Relaxed structures from a DFT study of interstitial N in a stack of amorphous Al2O3 between TiN(001) electrodes with 5.2 more O per nm²

They can include metastable forms and reference structures, such as a clean host or a free molecule. Learned potentials proposed many of the starting structures, and made any amorphous part.

A periodic cell (Al68N66O114Ti65), relaxed in r2SCAN:
313
Lattice="10.79 0 0 0 10.79 0 0.1492 -0.0123 27.499" pbc="T T T"
Ti 8.827 4.152 0.001
N 0.974 0.534 0.124
N 5.153 1.311 0.14
N 9.312 2.17 0.12
N 2.67 2.973 0.135
N 6.805 3.815 0.126
N 0.172 4.605 0.095
Ti 2.312 5.02 0.061
N 4.326 5.457 0.084
N 8.484 6.345 0.101
Ti 10.623 6.84 0.074
Ti 8.065 8.474 0.055
N 7.631 10.455 0.13
N 1.837 7.15 0.224
N 5.945 7.949 0.179
N 10.123 8.834 0.171
N 3.497 9.608 0.192
N 8.878 4.227 2.124
N 6.392 5.888 2.149
N 9.712 0.094 2.189
Ti 0.985 0.529 2.22
N 3.076 0.909 2.198
Ti 5.149 1.335 2.2
N 7.221 1.74 2.188
Ti 9.304 2.13 2.204
N 0.589 2.57 2.171
Ti 2.69 2.964 2.216
N 4.734 3.392 2.216
Ti 6.779 3.787 2.204
Ti 0.177 4.599 2.188
N 2.251 5.05 2.174
Ti 4.335 5.457 2.229
Ti 8.455 6.314 2.182
N 10.547 6.727 2.179
Ti 1.868 7.152 2.243
N 3.905 7.545 2.211
Ti 5.934 7.971 2.208
N 8.047 8.394 2.164
Ti 10.134 8.854 2.245
N 1.417 9.23 2.212
Ti 3.495 9.633 2.225
N 5.562 10.045 2.196
Ti 7.632 10.481 2.22
Ti 9.713 0.084 4.323
N 0.998 0.496 4.32
Ti 3.08 0.903 4.343
N 5.154 1.321 4.316
Ti 7.226 1.739 4.335
N 9.3 2.153 4.311
Ti 0.585 2.571 4.338
N 2.661 2.983 4.319
N 6.807 3.812 4.316
Ti 8.882 4.236 4.297
N 0.169 4.646 4.31
Ti 2.24 5.06 4.299
N 4.32 5.47 4.331
Ti 6.396 5.882 4.306
N 8.469 6.307 4.303
Ti 10.541 6.721 4.288
N 1.828 7.136 4.336
Ti 3.902 7.551 4.35
N 5.98 7.964 4.322
Ti 8.058 8.38 4.281
N 10.129 8.8 4.342
Ti 1.41 9.211 4.324
N 3.49 9.623 4.326
Ti 5.57 10.04 4.336
N 7.643 10.457 4.328
Ti 4.74 3.393 4.353
Ti 0.994 0.475 6.429
Ti 5.158 1.299 6.414
Ti 9.316 2.131 6.422
Ti 2.647 2.985 6.416
Ti 6.818 3.815 6.432
Ti 0.162 4.662 6.42
Ti 4.306 5.483 6.444
Ti 8.477 6.341 6.421
Ti 1.801 7.14 6.449
Ti 6.014 7.978 6.42
N 8.06 8.384 6.446
Ti 3.491 9.614 6.416
Ti 7.666 10.425 6.435
N 9.72 0.075 6.454
N 3.076 0.904 6.477
N 7.233 1.725 6.469
N 0.586 2.573 6.476
N 4.733 3.392 6.482
N 8.886 4.229 6.46
N 2.237 5.058 6.464
N 6.395 5.889 6.454
N 10.533 6.726 6.462
N 3.916 7.552 6.476
Ti 10.115 8.798 6.47
N 1.411 9.21 6.455
N 5.575 10.033 6.467
N 1.871 7.137 8.437
N 1.033 0.497 8.486
N 5.144 1.309 8.485
N 9.319 2.157 8.476
N 2.654 2.976 8.503
N 6.825 3.797 8.484
N 0.144 4.651 8.523
N 4.317 5.485 8.503
N 8.4 6.324 8.452
N 6.025 7.962 8.507
N 10.106 8.808 8.522
N 3.5 9.615 8.483
N 7.657 10.431 8.548
Ti 4.683 3.326 8.647
Ti 3.078 0.88 8.693
Ti 7.235 1.679 8.679
Ti 0.616 2.556 8.687
Ti 8.902 4.199 8.652
Ti 6.453 5.94 8.666
Ti 3.912 7.587 8.658
Ti 2.199 5.095 8.759
Ti 1.432 9.202 8.811
Ti 5.561 10.03 8.755
Ti 9.769 0.101 8.886
Ti 10.457 6.734 8.873
Ti 8.051 8.406 8.967
O 7.171 1.926 10.468
O 4.858 3.605 10.493
O 8.64 4.101 10.54
O 2.549 5.169 10.522
O 6.295 5.591 10.483
O 3.929 7.319 10.531
O 1.643 9.09 10.514
O 9.997 0.163 10.569
O 3.112 0.942 10.606
O 0.579 2.63 10.597
O 0.364 6.823 10.597
O 5.47 9.975 10.552
N 9.805 6.817 10.674
Al 6.762 3.776 10.832
Al 4.428 5.535 10.784
O 7.765 8.54 10.861
Al 10.002 3.454 11.503
Al 2.641 8.107 11.57
Al 1.977 1.916 11.65
Al 4.341 0.165 11.759
Al 9.081 8.006 11.948
Al 6.767 9.668 11.97
Al 7.321 1.485 12.243
O 2.673 3.399 12.262
Al 1.907 5.015 12.294
Al 10.078 0.07 12.403
O 9.083 2.252 12.446
O 3.581 9.393 12.374
O 8.237 10.663 12.38
O 5.951 0.362 12.54
O 6.38 3.109 12.508
O 0.154 4.569 12.466
O 4.504 5.248 12.527
O 10.383 9.063 12.537
O 2.042 6.8 12.587
O 1.018 0.888 12.696
Al 4.491 3.335 12.719
O 3.978 1.5 12.955
O 6.018 8.598 13.269
O 8.566 7.795 13.621
Al 4.36 8.774 13.832
Al 9.278 2.473 14.203
Al 10.406 8.345 14.191
O 10.017 0.541 14.252
O 8.937 4.263 14.316
O 1.908 4.956 14.32
Al 4.818 5.648 14.301
Al 10.771 4.655 14.359
O 3.834 7.19 14.433
O 1.454 8.636 14.422
Al 0.957 1.267 14.496
O 4.409 3.875 14.516
O 6.532 6.136 14.548
O 10.693 6.555 14.453
Al 1.957 6.863 14.458
O 0.157 2.843 14.603
Al 7.067 7.99 14.587
Al 4.015 1.067 14.687
O 2.559 2.015 14.923
O 3.817 10.082 14.938
O 7.994 1.612 15.041
Al 2.796 3.706 15.264
Al 7.811 5.16 15.288
O 7.386 9.734 15.354
Al 8.845 10.708 15.431
O 9.866 9.092 15.714
Al 2.246 9.55 15.665
O 1.313 0.196 15.91
O 5.194 1.494 15.936
Al 6.74 2.284 15.994
O 1.516 6.842 16.223
O 6.073 7.987 16.236
O 6.954 3.986 16.281
O 8.676 6.341 16.336
Al 10.53 6.458 16.292
O 10.695 4.719 16.363
O 4.352 5.543 16.521
O 2.343 3.706 17.019
Al 6.903 9.38 17.019
Al 5.438 6.683 17.185
O 2.781 8.824 17.208
O 8.884 0.113 17.278
Al 0.606 3.644 17.518
Al 9.797 9.25 17.501
O 10.796 1.975 17.572
Al 1.31 0.707 17.658
O 6.948 1.909 17.749
O 3.272 0.875 17.825
Al 5.075 1.444 17.833
Al 1.715 7.436 17.831
Al 3.597 4.693 17.894
O 10.521 7.474 17.866
Al 8.261 6.742 18.017
O 8.144 8.517 17.979
O 0.557 9.897 18.044
O 5.657 10.202 18.04
O 4.854 3.341 18.179
Al 6.853 3.85 18.153
O 6.719 5.869 18.154
Al 4.121 9.246 18.222
Al 9 1.687 18.282
O 8.711 3.541 18.378
O 2.344 5.894 18.504
O 4.693 7.587 18.516
O 0.368 3.972 19.327
O 9.175 6.165 19.479
O 1.459 0.732 19.564
Al 3.191 1.025 19.625
O 1.437 7.866 19.641
Al 9.444 4.41 19.701
O 5.014 1.276 19.757
O 4.312 5.271 19.797
Al 0.941 9.797 19.796
O 3.71 9.906 19.822
O 6.612 3.788 19.909
Al 10.443 7.428 19.892
O 9.199 1.242 20.046
Al 4.844 3.361 20.145
Al 5.268 6.885 20.108
O 9.99 9.213 20.085
O 3.054 2.778 20.186
Al 2.753 6.287 20.183
Al 5.642 10.307 20.23
O 6.2 8.515 20.375
Al 1.519 3.482 20.626
Al 8.826 10.34 21.008
O 3.748 7.465 21.103
O 7.096 0.158 21.171
O 1.855 5.144 21.21
O 8.909 3.903 21.33
O 6.537 6.198 21.28
O 1.659 9.785 21.434
Al 6.897 4.385 21.536
Al 9.637 2.122 21.648
O 10.638 6.859 21.637
Al 3.384 9.171 21.615
Al 6.964 7.853 21.811
O 0.556 2.671 21.855
O 5.336 3.458 21.928
O 4.893 10.097 21.927
O 8.481 8.699 22.035
O 9.884 0.328 22.256
Al 0.928 5.767 22.535
Al 6.03 0.403 22.674
Al 0.654 10.451 22.74
Al 9.742 7.796 22.864
O 7.281 4.627 23.283
O 4.718 1.372 23.433
O 9.033 2.449 23.394
O 1.629 0.918 23.525
Al 4.498 3.32 23.536
O 2.757 3.516 23.459
O 6.41 7.74 23.509
O 0.222 8.871 23.495
O 3.039 9.43 23.475
Al 1.243 2.709 23.613
Al 9.01 4.322 23.623
O 0.138 4.57 23.606
O 2.001 6.72 23.569
O 9.011 6.443 23.715
O 4.684 5.283 23.795
O 7.332 10.633 23.791
Al 3.302 0.372 23.979
Al 6.281 5.952 23.961
Al 1.823 8.37 24.21
Al 8.533 1.071 24.424
Al 3.24 5.856 24.552
Al 6.957 9.05 24.623
O 9.721 0.247 25.446
O 0.69 2.868 25.432
O 4.877 3.307 25.399
O 9.199 4.519 25.515
Al 0.336 4.754 25.492
Al 8.752 6.47 25.504
O 3.783 7.285 25.506
O 7.454 1.81 25.6
O 6.907 6.014 25.61
O 8.235 8.289 25.604
O 5.676 9.714 25.604
O 3.257 0.755 25.663
O 2.14 5.082 25.688
O 10.632 6.549 25.742
O 1.58 9.091 25.742
Ti 4.895 3.354 27.104
Ti 9.863 0.095 27.2
Ti 3.994 7.533 27.248
Ti 7.339 1.711 27.322
Ti 0.754 2.505 27.26
Ti 5.657 9.991 27.338
Ti 3.243 0.9 27.37
Ti 6.484 5.895 27.454
Ti 1.567 9.25 27.454

A periodic cell (Al68N66O114Ti65), relaxed in r2SCAN:
313
Lattice="10.79 0 0 0 10.79 0 0.1492 -0.0123 27.499" pbc="T T T"
Ti 8.832 4.141 0.005
N 0.975 0.516 0.119
N 5.155 1.297 0.141
N 9.313 2.152 0.117
N 2.673 2.956 0.131
N 6.804 3.801 0.127
N 0.172 4.593 0.086
Ti 2.31 5.006 0.061
N 4.33 5.441 0.086
N 8.483 6.33 0.106
Ti 10.624 6.824 0.074
Ti 8.064 8.462 0.055
N 7.632 10.44 0.133
N 1.84 7.133 0.226
N 5.948 7.934 0.186
N 10.122 8.819 0.175
N 3.498 9.591 0.196
N 8.878 4.21 2.123
N 9.712 0.076 2.192
Ti 0.984 0.506 2.217
N 3.079 0.888 2.196
Ti 5.152 1.318 2.201
N 7.222 1.725 2.19
Ti 9.302 2.113 2.197
N 0.591 2.548 2.159
Ti 2.696 2.943 2.21
N 4.737 3.375 2.22
Ti 6.782 3.772 2.202
Ti 0.18 4.582 2.179
N 2.255 5.031 2.17
Ti 4.335 5.439 2.229
N 6.393 5.871 2.157
Ti 8.458 6.298 2.187
N 10.548 6.71 2.174
Ti 1.867 7.134 2.244
N 3.907 7.526 2.219
Ti 5.934 7.952 2.218
N 8.048 8.377 2.172
Ti 10.133 8.836 2.249
N 1.418 9.209 2.215
Ti 3.497 9.616 2.231
N 5.562 10.027 2.203
Ti 7.632 10.465 2.229
Ti 9.714 0.071 4.326
N 0.999 0.472 4.318
Ti 3.077 0.886 4.34
N 5.156 1.304 4.32
Ti 7.233 1.729 4.338
N 9.302 2.135 4.318
Ti 0.584 2.539 4.31
N 2.664 2.96 4.318
N 6.81 3.797 4.327
Ti 8.878 4.212 4.283
N 0.17 4.621 4.288
Ti 2.255 5.032 4.286
N 4.324 5.451 4.338
Ti 6.399 5.863 4.321
N 8.471 6.287 4.318
Ti 10.541 6.697 4.282
N 1.829 7.111 4.343
N 5.98 7.946 4.329
Ti 8.055 8.363 4.302
N 10.127 8.78 4.345
Ti 1.409 9.185 4.33
N 3.489 9.601 4.33
Ti 5.566 10.022 4.346
N 7.641 10.441 4.331
Ti 4.748 3.379 4.356
Ti 3.9 7.526 4.362
Ti 0.991 0.447 6.414
Ti 5.155 1.294 6.418
N 0.596 2.519 6.436
Ti 2.647 2.95 6.419
Ti 0.177 4.628 6.368
N 2.249 5.032 6.442
Ti 8.518 6.316 6.439
N 10.537 6.689 6.415
Ti 6.015 7.954 6.418
Ti 3.487 9.591 6.415
Ti 7.66 10.43 6.426
N 9.717 0.058 6.452
N 3.077 0.874 6.472
N 7.237 1.721 6.476
Ti 9.324 2.126 6.452
N 4.736 3.378 6.491
Ti 6.832 3.807 6.462
N 8.889 4.217 6.46
Ti 4.294 5.456 6.458
N 6.406 5.877 6.478
Ti 1.766 7.097 6.464
N 3.902 7.526 6.493
N 8.056 8.368 6.475
Ti 10.107 8.765 6.471
N 1.404 9.174 6.468
N 5.569 10.017 6.473
N 0.284 4.376 8.345
N 1.035 0.441 8.482
N 5.138 1.303 8.488
N 9.326 2.145 8.495
N 2.676 2.912 8.503
N 6.833 3.802 8.503
N 4.287 5.464 8.515
N 8.459 6.351 8.539
N 1.775 7.077 8.486
N 5.994 7.954 8.518
N 10.077 8.82 8.544
N 3.492 9.587 8.498
N 7.637 10.451 8.546
Ti 3.1 0.839 8.701
Ti 7.246 1.682 8.704
Ti 4.667 3.314 8.663
Ti 8.955 4.257 8.74
Ti 6.458 5.919 8.689
Ti 3.931 7.577 8.661
Ti 5.543 10.028 8.747
Ti 0.663 2.4 8.772
Ti 2.168 5.113 8.801
Ti 1.419 9.184 8.782
Ti 9.748 0.057 8.902
Ti 7.958 8.459 8.913
Ti 10.365 6.879 9.252
N 10.685 4.937 9.565
O 7.139 1.899 10.485
O 4.847 3.598 10.513
O 6.263 5.602 10.49
O 3.931 7.331 10.534
O 1.538 8.939 10.494
O 9.992 0.162 10.577
O 3.113 0.905 10.605
O 0.648 2.551 10.633
O 8.52 4.104 10.62
O 2.57 5.183 10.56
O 5.482 9.982 10.553
Al 4.416 5.548 10.803
O 7.801 8.587 10.825
Al 6.729 3.771 10.858
O 10.002 7.058 10.915
Al 10.038 3.542 11.414
Al 2.635 8.105 11.567
Al 4.354 0.154 11.748
Al 2.059 1.891 11.736
Al 9.133 8.164 11.955
Al 6.769 9.685 11.964
Al 7.322 1.498 12.271
O 2.685 3.424 12.292
Al 1.899 5.024 12.309
Al 10.076 0.184 12.423
O 9.152 2.254 12.406
O 3.566 9.396 12.357
O 8.232 10.684 12.394
O 6.367 3.104 12.533
O 0.162 4.579 12.483
O 4.515 5.266 12.543
O 5.938 0.37 12.565
O 1.977 6.816 12.556
O 10.406 9.198 12.607
O 1.04 0.9 12.748
Al 4.493 3.36 12.729
O 3.926 1.494 12.921
O 6.013 8.607 13.253
O 8.577 7.857 13.604
Al 4.356 8.783 13.818
Al 9.295 2.5 14.177
Al 10.415 8.39 14.203
O 10.009 0.615 14.285
O 8.936 4.286 14.307
O 1.912 4.986 14.322
Al 4.818 5.664 14.32
Al 10.764 4.683 14.356
O 3.817 7.201 14.408
O 1.464 8.652 14.433
Al 0.955 1.298 14.529
O 4.412 3.884 14.525
O 6.536 6.162 14.544
O 10.689 6.587 14.46
Al 1.94 6.883 14.454
O 0.168 2.883 14.63
Al 7.076 8.015 14.57
Al 4.015 1.075 14.67
O 2.569 2.03 14.927
O 3.821 10.092 14.925
O 7.961 1.652 14.982
Al 2.789 3.722 15.259
Al 7.815 5.183 15.282
O 7.377 9.763 15.347
Al 8.828 10.747 15.424
O 9.862 9.137 15.715
Al 2.254 9.57 15.667
O 1.321 0.213 15.923
O 5.189 1.507 15.92
Al 6.73 2.315 15.971
O 1.517 6.858 16.227
O 6.07 8.01 16.224
O 6.953 4.015 16.276
O 8.672 6.371 16.33
Al 10.528 6.483 16.293
O 10.684 4.747 16.375
O 4.36 5.57 16.508
O 2.341 3.732 17.013
Al 6.897 9.401 17.009
Al 5.447 6.706 17.18
O 2.778 8.846 17.213
O 8.876 0.149 17.27
Al 0.605 3.667 17.515
Al 9.791 9.281 17.495
O 10.804 1.995 17.58
Al 1.314 0.724 17.667
O 6.94 1.933 17.728
O 3.274 0.894 17.827
Al 5.076 1.462 17.82
Al 1.715 7.453 17.833
Al 3.601 4.714 17.883
O 10.514 7.5 17.864
Al 8.265 6.769 18.014
O 8.14 8.546 17.974
O 5.655 10.222 18.034
Al 6.855 3.863 18.145
O 0.544 9.923 18.053
O 4.851 3.36 18.171
O 6.722 5.895 18.156
Al 4.123 9.263 18.222
Al 9.008 1.707 18.282
O 8.712 3.555 18.378
O 2.35 5.913 18.503
O 4.697 7.605 18.511
O 0.369 3.991 19.328
O 9.175 6.181 19.476
O 1.466 0.744 19.572
Al 3.198 1.04 19.626
O 1.435 7.883 19.639
Al 9.444 4.428 19.7
O 5.021 1.293 19.753
O 4.318 5.284 19.793
Al 0.938 9.811 19.799
O 3.717 9.921 19.823
O 6.614 3.802 19.902
Al 10.443 7.443 19.892
O 9.201 1.253 20.045
Al 4.847 3.371 20.137
Al 5.276 6.896 20.099
O 9.99 9.224 20.096
O 3.057 2.791 20.184
Al 2.76 6.294 20.184
Al 5.644 10.322 20.23
O 6.205 8.527 20.373
Al 1.52 3.491 20.623
Al 8.826 10.348 21.012
O 3.752 7.475 21.098
O 7.098 0.17 21.174
O 1.861 5.152 21.211
O 8.911 3.914 21.329
O 6.538 6.207 21.277
O 1.662 9.792 21.435
Al 6.897 4.394 21.532
Al 9.638 2.131 21.645
O 10.639 6.864 21.636
Al 3.387 9.179 21.613
Al 6.963 7.861 21.811
O 0.558 2.677 21.853
O 5.338 3.465 21.922
O 4.896 10.104 21.929
O 8.479 8.706 22.041
O 9.884 0.335 22.26
Al 0.928 5.77 22.534
Al 6.033 0.408 22.677
Al 0.655 10.456 22.74
Al 9.742 7.799 22.863
O 7.281 4.632 23.28
O 4.72 1.378 23.432
O 9.029 2.452 23.391
O 1.634 0.922 23.523
Al 4.502 3.324 23.53
O 2.76 3.522 23.46
O 6.411 7.74 23.511
O 0.222 8.875 23.493
O 3.042 9.431 23.474
Al 1.245 2.713 23.611
Al 9.01 4.324 23.618
O 0.14 4.57 23.605
O 2.002 6.72 23.569
O 9.014 6.444 23.714
O 4.686 5.282 23.794
O 7.333 10.631 23.793
Al 3.305 0.374 23.976
Al 6.28 5.953 23.961
Al 1.822 8.371 24.204
Al 8.538 1.07 24.42
Al 3.238 5.848 24.55
Al 6.961 9.048 24.625
O 9.721 0.237 25.443
O 0.69 2.86 25.429
O 4.88 3.302 25.396
O 9.197 4.514 25.511
Al 0.335 4.744 25.492
Al 8.754 6.46 25.503
O 3.792 7.271 25.51
O 7.457 1.8 25.601
O 6.907 6.008 25.611
O 8.234 8.281 25.609
O 5.68 9.704 25.61
O 3.263 0.741 25.663
O 2.14 5.075 25.687
O 10.631 6.542 25.742
O 1.581 9.073 25.744
Ti 4.896 3.341 27.101
Ti 9.864 0.08 27.196
Ti 3.997 7.516 27.249
Ti 7.341 1.696 27.322
Ti 0.755 2.489 27.26
Ti 5.659 9.975 27.344
Ti 3.244 0.882 27.37
Ti 6.486 5.882 27.454
Ti 1.57 9.234 27.455

A periodic cell (Al68N66O114Ti65), relaxed in r2SCAN:
313
Lattice="10.79 0 0 0 10.79 0 0.1492 -0.0123 27.499" pbc="T T T"
Ti 8.05 8.478 0.042
N 0.96 0.538 0.119
N 5.138 1.315 0.129
N 9.297 2.175 0.111
N 2.655 2.977 0.133
N 6.79 3.819 0.117
N 0.158 4.606 0.093
Ti 2.298 5.022 0.058
N 4.31 5.46 0.079
N 8.469 6.345 0.094
Ti 10.61 6.843 0.069
N 7.616 10.458 0.103
N 1.821 7.152 0.221
N 5.927 7.949 0.165
N 10.107 8.836 0.161
N 3.478 9.609 0.181
N 8.862 4.231 2.118
N 6.374 5.891 2.142
N 8.03 8.395 2.145
N 9.697 0.1 2.168
Ti 0.964 0.534 2.214
N 3.059 0.913 2.189
Ti 5.133 1.342 2.183
N 7.204 1.747 2.17
Ti 9.286 2.135 2.191
N 0.572 2.574 2.17
Ti 2.674 2.969 2.214
N 4.719 3.396 2.208
Ti 6.761 3.794 2.192
Ti 0.162 4.602 2.186
N 2.234 5.053 2.173
Ti 4.318 5.461 2.227
Ti 8.438 6.315 2.172
N 10.53 6.729 2.171
Ti 1.85 7.154 2.242
N 3.886 7.546 2.204
Ti 5.91 7.967 2.192
Ti 10.119 8.857 2.233
N 1.398 9.233 2.206
Ti 3.472 9.635 2.214
N 5.539 10.046 2.172
Ti 7.618 10.484 2.196
Ti 9.699 0.092 4.301
N 0.98 0.502 4.315
Ti 3.062 0.909 4.332
N 5.134 1.326 4.309
Ti 7.207 1.755 4.305
N 9.282 2.158 4.309
Ti 0.567 2.576 4.341
N 2.644 2.987 4.317
Ti 4.726 3.396 4.348
N 6.792 3.818 4.313
Ti 8.867 4.238 4.296
N 0.151 4.651 4.307
Ti 2.222 5.061 4.304
N 4.303 5.472 4.331
Ti 6.382 5.883 4.3
N 8.451 6.307 4.299
Ti 10.517 6.726 4.283
N 1.806 7.138 4.334
Ti 3.881 7.553 4.348
N 5.957 7.964 4.308
Ti 8.033 8.369 4.259
N 10.106 8.805 4.333
Ti 1.388 9.214 4.321
N 3.464 9.625 4.315
Ti 5.532 10.042 4.298
N 7.62 10.463 4.264
Ti 7.639 10.439 6.317
N 9.689 0.077 6.434
Ti 0.97 0.481 6.425
Ti 5.147 1.303 6.421
N 7.217 1.74 6.444
Ti 9.29 2.118 6.437
Ti 2.644 2.988 6.413
Ti 0.142 4.673 6.411
Ti 4.292 5.485 6.444
Ti 8.473 6.356 6.42
N 10.508 6.736 6.437
Ti 1.756 7.139 6.439
Ti 5.986 7.978 6.412
N 8.035 8.374 6.391
Ti 3.462 9.618 6.403
N 5.518 10.027 6.398
N 3.061 0.909 6.464
N 0.571 2.584 6.479
N 4.724 3.397 6.48
Ti 6.809 3.817 6.45
N 8.875 4.237 6.466
N 2.217 5.065 6.468
N 6.387 5.897 6.46
N 3.881 7.548 6.478
Ti 10.078 8.815 6.473
N 1.377 9.21 6.456
N 7.351 10.343 8.251
N 1.076 0.519 8.475
N 5.132 1.313 8.491
N 9.323 2.148 8.486
N 2.657 2.975 8.502
N 6.821 3.814 8.474
N 4.306 5.49 8.511
N 8.436 6.347 8.505
N 1.773 7.119 8.478
N 5.979 7.951 8.497
N 10.062 8.828 8.547
N 3.449 9.607 8.473
N 0.13 4.687 8.555
Ti 3.04 0.904 8.711
Ti 7.286 1.612 8.745
Ti 0.619 2.612 8.67
Ti 4.695 3.33 8.656
Ti 8.89 4.232 8.668
Ti 6.466 5.957 8.685
Ti 3.888 7.543 8.662
Ti 2.165 5.102 8.76
Ti 1.445 9.166 8.802
Ti 5.415 9.993 8.793
Ti 10.424 6.761 8.99
Ti 8.012 8.543 9.007
Ti 9.911 0.138 9.065
N 7.975 10.581 9.482
O 7.177 2.086 10.493
O 4.852 3.625 10.49
O 2.492 5.159 10.529
O 6.278 5.614 10.499
O 3.903 7.296 10.535
O 1.592 8.965 10.509
O 3.109 0.931 10.633
O 0.585 2.667 10.595
O 8.671 4.19 10.555
O 5.397 9.846 10.564
O 10.288 0.211 10.699
O 10.127 6.892 10.709
Al 4.4 5.516 10.773
Al 6.762 3.837 10.886
O 7.838 8.379 10.929
Al 10.015 3.493 11.514
Al 1.943 1.913 11.638
Al 2.645 8.092 11.598
Al 4.355 0.145 11.777
Al 9.239 7.889 11.917
Al 6.866 9.64 11.928
Al 7.373 1.504 12.208
O 2.699 3.354 12.278
Al 1.945 4.985 12.329
O 6.022 0.363 12.383
O 3.568 9.385 12.404
O 8.313 10.679 12.367
Al 10.149 0.03 12.484
O 9.09 2.303 12.458
O 6.384 3.14 12.547
O 0.186 4.565 12.5
O 4.457 5.237 12.52
O 1.992 6.787 12.575
O 10.438 9.036 12.576
O 1.078 0.89 12.761
Al 4.507 3.301 12.76
O 4.074 1.466 13.021
O 6.054 8.626 13.267
O 8.622 7.746 13.599
Al 4.394 8.774 13.842
Al 9.296 2.479 14.214
Al 10.42 8.325 14.221
O 10.047 0.55 14.284
O 8.96 4.269 14.338
O 1.944 4.95 14.34
Al 4.84 5.651 14.267
Al 10.795 4.65 14.387
O 3.848 7.182 14.411
O 1.472 8.623 14.449
Al 0.996 1.291 14.535
O 4.445 3.889 14.535
O 6.552 6.132 14.525
O 10.721 6.541 14.482
Al 1.965 6.855 14.469
O 0.172 2.847 14.632
Al 7.113 7.981 14.557
Al 4.027 1.059 14.74
O 2.594 2.042 14.965
O 3.847 10.069 14.966
O 8.017 1.613 15.06
Al 2.847 3.731 15.316
Al 7.824 5.162 15.294
O 7.418 9.722 15.349
Al 8.866 10.712 15.449
O 9.883 9.091 15.73
Al 2.266 9.544 15.679
O 1.35 0.199 15.927
O 5.222 1.49 15.964
Al 6.763 2.29 16.007
O 1.539 6.83 16.243
O 6.092 7.972 16.22
O 6.967 3.993 16.293
O 8.691 6.338 16.347
Al 10.551 6.448 16.318
O 10.715 4.713 16.389
O 4.347 5.538 16.548
Al 6.913 9.365 17.008
O 2.363 3.705 17.062
Al 5.443 6.682 17.183
O 2.792 8.823 17.224
O 8.901 0.113 17.291
Al 0.624 3.639 17.543
Al 9.808 9.25 17.516
O 10.812 1.972 17.587
Al 1.326 0.704 17.673
O 3.298 0.863 17.838
Al 5.104 1.437 17.849
O 6.976 1.912 17.764
Al 1.733 7.435 17.848
Al 3.614 4.697 17.937
O 10.538 7.474 17.881
Al 8.265 6.74 18.024
O 8.152 8.515 17.982
O 5.676 10.202 18.035
O 0.569 9.898 18.054
O 4.875 3.335 18.195
Al 6.868 3.854 18.164
O 6.722 5.872 18.165
Al 4.136 9.256 18.226
Al 9.007 1.69 18.291
O 8.727 3.548 18.39
O 2.349 5.897 18.53
O 4.709 7.595 18.515
O 0.379 3.97 19.347
O 9.181 6.167 19.485
O 1.477 0.729 19.575
Al 3.208 1.021 19.635
Al 9.456 4.416 19.716
O 1.448 7.874 19.656
O 5.034 1.272 19.771
O 4.324 5.268 19.8
Al 0.953 9.795 19.805
O 3.731 9.905 19.832
O 6.63 3.784 19.92
Al 10.452 7.43 19.894
O 9.208 1.246 20.055
Al 5.284 6.885 20.102
O 9.998 9.215 20.089
O 3.069 2.773 20.197
Al 4.863 3.345 20.152
Al 2.764 6.288 20.203
Al 5.657 10.301 20.242
O 6.216 8.514 20.375
Al 1.534 3.478 20.639
Al 8.836 10.341 21.014
O 3.766 7.464 21.109
O 7.107 0.159 21.178
O 1.87 5.14 21.224
O 8.923 3.914 21.349
O 6.545 6.197 21.283
O 1.674 9.786 21.442
Al 6.902 4.388 21.543
O 10.642 6.856 21.637
Al 3.397 9.169 21.622
Al 9.647 2.119 21.654
Al 6.974 7.853 21.813
O 0.566 2.668 21.864
O 5.343 3.455 21.932
O 4.908 10.091 21.938
O 8.488 8.701 22.04
O 9.895 0.325 22.262
Al 0.926 5.764 22.535
Al 6.037 0.407 22.677
Al 0.664 10.447 22.747
Al 9.749 7.796 22.865
O 7.279 4.625 23.288
O 4.721 1.374 23.433
O 9.034 2.447 23.393
O 1.638 0.916 23.529
Al 4.501 3.319 23.537
O 2.759 3.522 23.468
O 6.407 7.74 23.505
O 0.232 8.865 23.495
O 3.05 9.425 23.481
Al 1.248 2.704 23.619
Al 9.011 4.322 23.606
O 0.136 4.571 23.606
O 2 6.715 23.565
O 9.008 6.442 23.707
O 4.682 5.283 23.79
O 7.334 10.634 23.794
Al 3.31 0.368 23.981
Al 6.277 5.954 23.953
Al 1.835 8.363 24.214
Al 8.532 1.074 24.424
Al 3.232 5.841 24.545
Al 6.948 9.052 24.619
O 9.721 0.251 25.442
O 0.683 2.867 25.43
O 4.869 3.311 25.398
O 9.191 4.519 25.509
Al 0.325 4.754 25.488
Al 8.742 6.469 25.495
O 3.759 7.283 25.497
O 7.445 1.817 25.59
O 6.897 6.016 25.604
O 8.227 8.287 25.594
O 5.659 9.714 25.592
O 3.251 0.761 25.662
O 2.128 5.081 25.687
O 10.622 6.55 25.737
O 1.571 9.095 25.738
Ti 4.88 3.358 27.102
Ti 9.85 0.097 27.196
Ti 3.975 7.533 27.238
Ti 7.325 1.713 27.311
Ti 0.742 2.508 27.257
Ti 5.639 9.993 27.328
Ti 3.226 0.903 27.368
Ti 6.469 5.899 27.444
Ti 1.553 9.254 27.447
Ti 8.961 4.142 27.488
